Relaxed surfaces of TlAs8Si24 (P-3m1)

Miller indices refer to the conventional cell with roughly a = 7.5 Å, c = 15.8 Å. A slab's termination, or an adsorbate's site, needn't be the most stable one. Unless it was free, the lattice is the bulk crystal's, which may come from another functional.

A (0001) slab (16 As, 48 Si and 2 Tl atoms), relaxed in r2SCAN:
66
Lattice="7.55 0 0 0 13.0769 0 0 0 30.2649" pbc="T T F"
Tl 0 0.056 7.457
As 1.895 5.459 9.741
As 5.655 5.459 9.741
As 0 8.729 9.744
As 3.775 8.708 9.718
As 0 2.166 9.832
As 3.775 2.179 9.766
As 1.857 12.009 9.8
As 5.693 12.009 9.8
Si 1.907 1.1 10.846
Si 5.643 1.1 10.846
Si 0 4.407 10.795
Si 3.775 4.371 10.797
Si 1.89 7.639 10.785
Si 5.66 7.639 10.785
Si 0 10.878 10.833
Si 3.775 10.868 10.779
Si 0 4.36 13.139
Si 3.775 4.36 13.139
Si 1.89 7.636 13.126
Si 5.66 7.636 13.126
Si 3.775 10.899 13.128
Si 1.893 1.088 13.178
Si 5.657 1.088 13.178
Si 0 10.896 13.164
Si 0 6.548 13.931
Si 3.775 6.543 13.938
Si 1.893 9.809 13.95
Si 5.657 9.809 13.95
Si 1.888 3.275 13.954
Si 5.662 3.275 13.954
Si 0 13.075 13.972
Si 3.775 13.065 13.974
Si 1.887 3.264 16.311
Si 5.663 3.264 16.311
Si 0 6.55 16.291
Si 3.775 6.54 16.293
Si 1.882 9.806 16.315
Si 5.668 9.806 16.315
Si 0 13.072 16.327
Si 3.775 13.067 16.334
Si 0 2.178 17.126
Si 3.775 2.178 17.126
Si 1.882 5.451 17.086
Si 5.668 5.451 17.086
Si 0 8.716 17.137
Si 3.775 8.719 17.101
Si 1.885 11.979 17.139
Si 5.665 11.979 17.139
Si 1.868 5.438 19.419
Si 5.682 5.438 19.419
Si 3.775 8.738 19.432
Si 3.775 2.131 19.47
Si 0 2.167 19.467
Si 0 8.747 19.486
Si 1.885 11.976 19.48
Si 5.665 11.976 19.48
As 3.775 4.373 20.433
As 1.88 1.079 20.524
As 5.67 1.079 20.524
As 0 4.359 20.499
As 1.918 7.606 20.465
As 5.632 7.606 20.465
As 0 10.907 20.546
As 3.775 10.887 20.521
Tl 3.775 6.483 22.808

A (20-21) slab (32 As, 96 Si and 4 Tl atoms), relaxed in r2SCAN with the first 49 atoms held:
132
Lattice="7.55 0 0 3.775 32.3964 0 0 0 27.076" pbc="T T F"
Si 1.889 5.954 11.764
Si 5.661 5.954 11.764
Si 3.775 22.152 11.767
Si 7.55 22.154 11.765
As 3.775 1.638 11.998
As 7.55 1.611 11.982
As 3.775 12.608 12.023
As 7.55 12.581 12.007
As 5.671 17.839 11.983
As 9.429 17.839 11.983
As 5.671 28.776 12.022
As 9.429 28.776 12.022
Si 1.886 8.265 12.242
Si 5.664 8.265 12.242
Si 3.775 24.464 12.239
Si 7.55 24.461 12.241
Si 1.877 2.436 13.259
Si 5.673 2.436 13.259
Si 3.775 18.624 13.263
Si 7.55 18.631 13.277
Si 3.775 8.833 13.469
Si 7.55 8.839 13.472
Si 5.661 25.03 13.472
Si 9.439 25.03 13.472
Tl 7.55 31.077 13.604
Si 1.886 4.727 13.736
Si 5.664 4.727 13.736
Si 3.775 20.918 13.736
Si 7.55 20.924 13.739
Si 3.775 11.126 13.931
Si 7.55 11.134 13.945
Si 5.652 27.321 13.949
Si 9.448 27.321 13.949
Si 3.775 5.296 14.967
Si 7.55 5.294 14.969
Si 5.661 21.492 14.966
Si 9.439 21.492 14.966
As 1.896 0.981 15.185
As 5.654 0.981 15.185
As 1.896 11.918 15.224
As 5.654 11.918 15.224
As 7.55 17.149 15.184
As 3.775 17.176 15.2
As 3.775 28.146 15.225
As 7.55 28.119 15.209
Si 3.775 7.603 15.443
Si 7.55 7.606 15.441
Si 5.664 23.803 15.444
Si 9.436 23.803 15.444
Si 7.55 21.472 7.393
Si 3.775 11.044 7.465
Si 1.89 5.416 7.644
Si 5.66 5.416 7.644
Si 7.55 11.013 7.774
Si 5.67 27.257 7.751
Si 9.43 27.257 7.751
Si 3.775 21.7 8.203
Si 7.55 6.568 8.447
Si 5.806 22.769 8.431
Si 9.294 22.769 8.431
As 3.775 28.625 8.441
As 7.55 28.631 8.448
Tl 7.55 0.411 8.525
Si 3.775 6.584 8.457
As 1.897 12.348 8.463
As 5.653 12.348 8.463
As 1.867 3.052 8.618
As 5.683 3.052 8.618
As 7.55 19.188 8.596
As 3.775 19.303 8.604
Si 3.775 8.993 8.898
Si 7.55 8.927 8.99
Si 5.668 25.149 8.97
Si 9.432 25.149 8.97
Tl 7.55 14.763 9.188
Si 3.775 3.214 10.094
Si 5.696 19.441 10.107
Si 9.404 19.441 10.107
Si 7.55 3.282 10.154
Si 1.915 9.369 10.253
Si 5.635 9.369 10.253
Si 3.775 25.585 10.26
Si 7.55 25.587 10.268
Si 3.775 5.487 10.538
Si 5.664 21.702 10.548
Si 9.436 21.702 10.548
Si 7.55 5.539 10.552
Si 3.775 27.894 10.722
Si 7.55 27.878 10.728
Si 1.898 11.655 10.767
Si 5.652 11.655 10.767
Si 5.671 18.092 16.445
Si 9.429 18.092 16.445
Si 3.775 1.882 16.482
Si 7.55 1.866 16.494
Si 1.889 8.057 16.66
Si 5.661 8.057 16.66
Si 3.775 24.279 16.651
Si 7.55 24.276 16.657
Si 3.775 4.174 16.939
Si 7.55 4.177 16.946
Si 5.682 20.379 16.95
Si 9.418 20.379 16.95
Si 1.922 10.318 17.099
Si 5.628 10.318 17.099
Si 3.775 26.536 17.1
Si 7.55 26.535 17.12
Tl 3.775 15.011 18.144
Si 1.893 4.636 18.227
Si 5.657 4.636 18.227
Si 3.775 20.761 18.239
Si 7.55 20.7 18.311
As 7.55 10.463 18.6
As 3.775 10.576 18.609
As 5.659 26.731 18.624
As 9.441 26.731 18.624
As 5.662 17.416 18.748
As 9.438 17.416 18.748
Si 3.775 23.134 18.73
Si 7.55 23.107 18.73
As 3.775 1.129 18.768
As 7.55 1.132 18.78
Si 2.034 7.008 18.782
Si 5.516 7.008 18.782
Si 7.55 8.071 19.006
Si 5.669 24.354 19.293
Si 9.431 24.354 19.293
Si 1.891 2.517 19.396
Si 5.659 2.517 19.396
Si 3.775 18.726 19.569
Si 3.775 8.302 19.827
Si 7.55 18.672 19.776

A (0001) slab (8 As, 24 Si and 1 Tl atoms), relaxed in r2SCAN with the first 12 atoms held:
33
Lattice="7.55 0 0 -3.775 6.5385 0 0 0 27.722" pbc="T T F"
Si 0 0 11.411
Si -1.886 3.27 11.41
Si 1.886 3.27 11.41
Si 0 6.537 11.41
Si 0 0 13.768
Si 3.775 0.002 13.77
Si 1.889 3.268 13.77
Si 5.661 3.268 13.77
Si 0 2.181 14.573
Si 3.775 2.179 14.581
Si -1.886 5.448 14.573
Si 1.886 5.448 14.573
As 0 2.178 7.215
As 3.775 2.179 7.22
As -1.888 5.449 7.215
As 1.888 5.449 7.215
Si 1.886 1.089 8.259
Si 5.664 1.089 8.259
Si 0 4.359 8.256
Si 3.775 4.36 8.259
Si 1.888 1.09 10.601
Si 5.662 1.09 10.601
Si 0 4.359 10.597
Si 3.775 4.359 10.601
Si 0 2.2 16.905
Si 3.775 2.179 16.94
Si -1.87 5.438 16.905
Si 1.87 5.438 16.905
As 1.855 1.071 17.932
As 5.695 1.071 17.932
As 3.775 4.396 17.932
As 0 4.359 17.979
Tl 0 0 20.262

A (02-21) slab (32 As, 96 Si and 4 Tl atoms), relaxed in r2SCAN with the first 42 atoms held:
132
Lattice="7.55 0 0 -3.775 32.3964 0 0 0 26.8413" pbc="T T F"
As 0 14.807 11.266
As 3.775 14.776 11.262
As -1.879 30.978 11.277
As 1.879 30.978 11.277
Tl 3.775 1.32 11.82
As 1.896 4.058 12.363
As 5.654 4.058 12.363
As 3.775 20.228 12.374
As 0 20.259 12.378
Si 0 7.579 12.755
Si 3.775 7.586 12.756
Si -1.889 23.784 12.753
Si 1.889 23.784 12.753
Si 0 5.285 13.228
Si 3.775 5.297 13.237
Si 1.889 10.904 13.183
Si 5.661 10.904 13.183
Si -1.898 21.492 13.22
Si 1.898 21.492 13.22
Si 0 27.101 13.183
Si 3.775 27.102 13.181
Si 0 14.2 13.604
Si 3.775 14.213 13.613
Si -1.898 30.402 13.621
Si 1.898 30.402 13.621
Si 1.886 8.593 13.658
Si 5.664 8.593 13.658
Si 0 24.793 13.658
Si 3.775 24.792 13.661
Si 0 11.911 14.086
Si 3.775 11.919 14.086
Si -1.889 28.11 14.089
Si 1.889 28.11 14.089
As 1.879 15.439 14.478
As 5.671 15.439 14.478
As 0 31.634 14.464
As 3.775 31.665 14.468
Tl 0 18.178 15.022
As 0 4.721 15.58
As 3.775 4.69 15.576
As -1.879 20.916 15.565
As 1.879 20.916 15.565
Si 1.892 8.096 7.224
Si 5.658 8.096 7.224
Si 0 24.323 7.213
Si 3.775 24.344 7.206
Si 0 9.416 7.52
Si 3.775 9.428 7.524
Si -1.88 25.662 7.516
Si 1.88 25.662 7.516
Si 0 11.666 7.956
Si 3.775 11.679 7.959
As 1.883 13.186 7.981
As 5.667 13.186 7.981
Si -1.883 27.911 7.953
Si 1.883 27.911 7.953
As 0 29.429 7.991
As 3.775 29.419 7.98
As -1.923 20.06 8.912
As 1.923 20.06 8.912
As 0 3.63 9.053
As 3.775 3.409 9.32
Si 1.897 7.039 9.405
Si 5.653 7.039 9.405
Si 0 23.269 9.398
Si 3.775 23.36 9.408
Tl 3.775 17.844 9.838
Si 1.889 4.686 9.98
Si 5.661 4.686 9.98
Si 0 10.267 9.978
Si 3.775 10.282 9.977
Si 0 20.916 10
Si 3.775 21.046 10.004
Si -1.884 26.505 9.967
Si 1.884 26.505 9.967
Si 0 7.919 10.437
Si 3.775 7.944 10.443
Si 1.873 13.491 10.429
Si 5.677 13.491 10.429
Si -1.87 24.177 10.447
Si 1.87 24.177 10.447
Si 0 29.691 10.44
Si 3.775 29.701 10.425
Si 1.886 11.226 10.936
Si 5.663 11.226 10.936
Si 0 27.436 10.938
Si 3.775 27.438 10.934
Si 1.889 8.271 15.905
Si 5.661 8.271 15.905
Si 0 24.458 15.903
Si 3.775 24.456 15.907
Si 1.902 6.006 16.412
Si 5.648 6.006 16.412
Si 0 11.553 16.399
Si 3.775 11.578 16.404
Si 0 22.203 16.402
Si 3.775 22.193 16.417
Si -1.87 27.716 16.394
Si 1.87 27.716 16.394
Si 3.775 30.848 16.838
Si 0 30.978 16.841
Si 0 9.216 16.864
Si 3.775 9.23 16.863
Si 1.886 14.811 16.861
Si 5.664 14.811 16.861
Si -1.884 25.388 16.874
Si 1.884 25.388 16.874
Tl 0 1.654 17.003
Si 1.878 12.459 17.436
Si 5.672 12.459 17.436
Si 3.775 28.534 17.433
Si 0 28.625 17.444
As 0 16.088 17.522
As 3.775 15.867 17.788
As -1.923 31.834 17.929
As 1.923 31.834 17.929
As 1.892 6.311 18.86
As 5.658 6.311 18.86
Si 0 7.819 18.882
Si 3.775 7.831 18.886
As 0 22.465 18.851
As 3.775 22.475 18.861
Si -1.883 23.983 18.889
Si 1.883 23.983 18.889
Si 0 10.069 19.317
Si 3.775 10.081 19.322
Si -1.88 26.232 19.325
Si 1.88 26.232 19.325
Si 1.883 11.402 19.617
Si 5.667 11.402 19.617
Si 3.775 27.549 19.635
Si 0 27.57 19.629

A (01-12) slab (24 As, 72 Si and 3 Tl atoms), relaxed in r2SCAN with the first 50 atoms held:
99
Lattice="7.55 0 0 0 20.5597 0 0 0 30.8357" pbc="T T F"
Tl 0 0 11.641
Si 1.886 8.055 12.061
Si 5.664 8.055 12.061
Si 0 16.381 12.245
Si 3.775 16.396 12.248
Si 0 9.371 12.393
Si 3.775 9.371 12.39
As 1.879 17.885 12.44
As 5.671 17.885 12.44
As 0 4.735 13.387
As 3.775 4.764 13.376
Si 1.889 13.27 13.414
Si 5.661 13.27 13.414
Si 1.877 6.247 13.545
Si 5.673 6.247 13.545
Si 0 14.582 13.741
Si 3.775 14.589 13.738
Si 0 10.13 14.589
Si 3.775 10.137 14.586
Si 1.898 18.471 14.782
Si 5.652 18.471 14.782
Si 1.886 11.448 14.913
Si 5.664 11.448 14.913
As 3.775 19.984 14.94
As 0 19.954 14.951
As 1.896 6.834 15.887
As 5.654 6.834 15.887
Si 0 15.348 15.937
Si 3.775 15.348 15.934
Si 0 8.322 16.079
Si 3.775 8.338 16.081
Si 1.889 16.663 16.266
Si 5.661 16.663 16.266
Tl 3.775 4.159 16.686
Si 1.889 12.214 17.106
Si 5.661 12.214 17.106
Si 3.775 20.54 17.291
Si 0 20.555 17.293
Si 0 13.53 17.435
Si 3.775 13.529 17.438
As 1.896 1.484 17.485
As 5.654 1.484 17.485
As 0 8.923 18.421
As 3.775 8.893 18.432
Si 1.886 17.429 18.459
Si 5.664 17.429 18.459
Si 1.898 10.406 18.59
Si 5.652 10.406 18.59
Si 0 18.747 18.783
Si 3.775 18.741 18.787
As 1.889 12.751 7.766
As 5.661 12.751 7.766
Si 1.885 7.823 8.28
Si 5.665 7.823 8.28
Si 0 9.075 8.543
Si 3.775 9.07 8.54
Si 0 11.395 8.48
Si 3.775 11.391 8.479
As 1.875 1.827 9.639
As 5.675 1.827 9.639
Si 1.89 14.165 9.779
Si 5.66 14.165 9.779
As 0 15.686 9.871
As 3.775 15.691 9.872
Si 0 3.116 9.97
Si 3.775 3.059 10.044
Si 1.886 6.539 10.292
Si 5.664 6.539 10.292
Si 0 5.24 10.898
Si 3.775 5.23 10.868
Si 0 11.184 10.859
Si 3.775 11.182 10.857
Si 1.888 12.446 11.308
Si 5.662 12.446 11.308
Si 0 14.354 19.539
Si 3.775 14.356 19.542
As 0 4.43 19.754
As 3.775 4.594 19.86
Si 1.895 1.064 19.961
Si 5.654 1.064 19.961
Si 1.886 15.618 19.991
Si 5.664 15.618 19.991
Si 1.917 3.356 20.492
Si 5.633 3.356 20.492
Si 0 20.312 20.533
Si 3.775 20.294 20.541
As 1.887 11.115 20.97
As 5.663 11.115 20.97
Tl 0 7.044 21.125
Si 0 12.64 21.072
Si 3.775 12.64 21.076
Si 1.888 17.751 22.309
Si 5.662 17.751 22.309
Si 1.886 15.426 22.365
Si 5.664 15.426 22.365
Si 0 19.004 22.536
Si 3.775 19.002 22.551
As 0 14.062 23.083
As 3.775 14.066 23.084

A (01-12) slab (32 As, 96 Si and 4 Tl atoms), relaxed in r2SCAN with the first 50 atoms held:
132
Lattice="7.55 0 0 0 20.5597 0 0 0 35.8811" pbc="T T F"
Si 0 10.13 14.589
Si 3.775 10.137 14.586
Si 1.898 18.471 14.782
Si 5.652 18.471 14.782
Si 1.886 11.448 14.913
Si 5.664 11.448 14.913
As 3.775 19.984 14.94
As 0 19.954 14.951
As 1.896 6.834 15.887
As 5.654 6.834 15.887
Si 0 15.348 15.937
Si 3.775 15.348 15.934
Si 0 8.322 16.079
Si 3.775 8.338 16.081
Si 1.889 16.663 16.266
Si 5.661 16.663 16.266
Tl 3.775 4.159 16.686
Si 1.889 12.214 17.106
Si 5.661 12.214 17.106
Si 3.775 20.54 17.291
Si 0 20.555 17.293
Si 0 13.53 17.435
Si 3.775 13.529 17.438
As 1.896 1.484 17.485
As 5.654 1.484 17.485
As 0 8.923 18.421
As 3.775 8.893 18.432
Si 1.886 17.429 18.459
Si 5.664 17.429 18.459
Si 1.898 10.406 18.59
Si 5.652 10.406 18.59
Si 0 18.747 18.783
Si 3.775 18.741 18.787
Si 0 14.295 19.631
Si 3.775 14.289 19.634
Si 1.877 2.071 19.827
Si 5.673 2.071 19.827
As 0 3.583 19.985
As 3.775 3.554 19.996
Si 1.889 15.607 19.958
Si 5.661 15.607 19.958
As 1.879 10.992 20.932
As 5.671 10.992 20.932
Si 0 19.507 20.979
Si 3.775 19.507 20.982
Si 0 12.496 21.127
Si 3.775 12.481 21.124
Si 1.886 0.262 21.311
Si 5.664 0.262 21.311
Tl 0 8.318 21.731
As 1.885 12.901 7.774
As 5.665 12.901 7.774
Si 1.891 8.011 8.156
Si 5.659 8.011 8.156
Si 0 9.238 8.467
Si 3.775 9.248 8.457
Si 0 11.545 8.476
Si 3.775 11.552 8.473
As 1.867 2.054 9.318
As 5.683 2.054 9.318
Si 0 3.37 9.63
Si 1.887 14.245 9.804
Si 5.663 14.245 9.804
Si 3.775 3.216 9.873
As 0 15.76 9.859
As 3.775 15.758 9.852
Si 1.896 6.722 10.137
Si 5.654 6.722 10.137
Si 0 5.447 10.648
Si 3.775 5.406 10.65
Si 0 11.291 10.852
Si 3.775 11.292 10.85
Tl 0 0.602 11.422
Si 1.887 12.536 11.355
Si 5.663 12.536 11.355
Si 1.891 8.106 12.009
Si 5.659 8.106 12.009
Si 0 16.377 12.212
Si 3.775 16.38 12.203
Si 0 9.414 12.296
Si 3.775 9.42 12.3
As 1.885 17.881 12.423
As 5.665 17.881 12.423
As 0 4.952 13.05
As 3.775 4.966 13.075
Si 1.883 6.383 13.548
Si 5.667 6.383 13.548
Si 1.888 13.298 13.502
Si 5.662 13.298 13.502
Si 3.775 14.613 13.748
Si 0 14.609 13.753
Si 1.888 16.352 22.141
Si 5.662 16.352 22.141
Si 0 4.003 22.295
Si 3.775 4.065 22.297
Si 0 17.663 22.394
Si 3.775 17.664 22.395
As 1.864 5.455 22.73
As 5.686 5.455 22.73
As 0 13.083 23.499
As 3.775 13.124 23.478
Si 1.891 1.043 23.59
Si 5.659 1.043 23.59
Si 1.87 14.61 23.709
Si 5.68 14.61 23.709
Si 0 2.352 23.897
Si 3.775 2.378 23.878
Si 0 18.471 24.524
Si 3.775 18.466 24.525
As 3.775 8.511 24.802
As 0 8.693 24.963
Si 1.89 19.719 25.016
Si 5.66 19.719 25.016
Si 1.876 5.138 25.157
Si 5.674 5.138 25.157
Si 1.86 7.456 25.575
Si 5.69 7.456 25.575
Si 0 3.828 25.712
Si 3.775 3.853 25.699
Tl 3.775 11.15 26.131
As 1.887 15.27 26.059
As 5.663 15.27 26.059
Si 0 16.795 26.11
Si 3.775 16.79 26.107
Si 1.887 1.286 27.4
Si 5.663 1.286 27.4
Si 1.89 19.529 27.389
Si 5.66 19.529 27.389
Si 0 2.519 27.693
Si 3.775 2.523 27.667
As 0 18.183 28.117
As 3.775 18.177 28.116
